Relaxed surfaces of Sr3Cl2F4 (I4/mmm)

Miller indices refer to the conventional cell with roughly a = 4.1 Å, c = 19.9 Å. A slab's termination, or an adsorbate's site, needn't be the most stable one. Unless it was free, the lattice is the bulk crystal's, which may come from another functional.

A (001) slab (4 Cl, 8 F and 6 Sr atoms), relaxed in r2SCAN:
18
Lattice="4.1075 0 0 0 4.1075 0 0 0 33.1796" pbc="T T F"
Cl 0 0 7.646
Sr 2.054 2.054 8.789
F 2.054 0 10.208
F 0 2.054 10.208
Sr 0 0 11.636
F 2.054 0 13.067
F 0 2.054 13.067
Sr 2.054 2.054 14.49
Cl 0 0 15.573
Cl 2.054 2.054 17.606
Sr 0 0 18.69
F 2.054 0 20.113
F 0 2.054 20.113
Sr 2.054 2.054 21.544
F 2.054 0 22.971
F 0 2.054 22.971
Sr 0 0 24.39
Cl 2.054 2.054 25.534
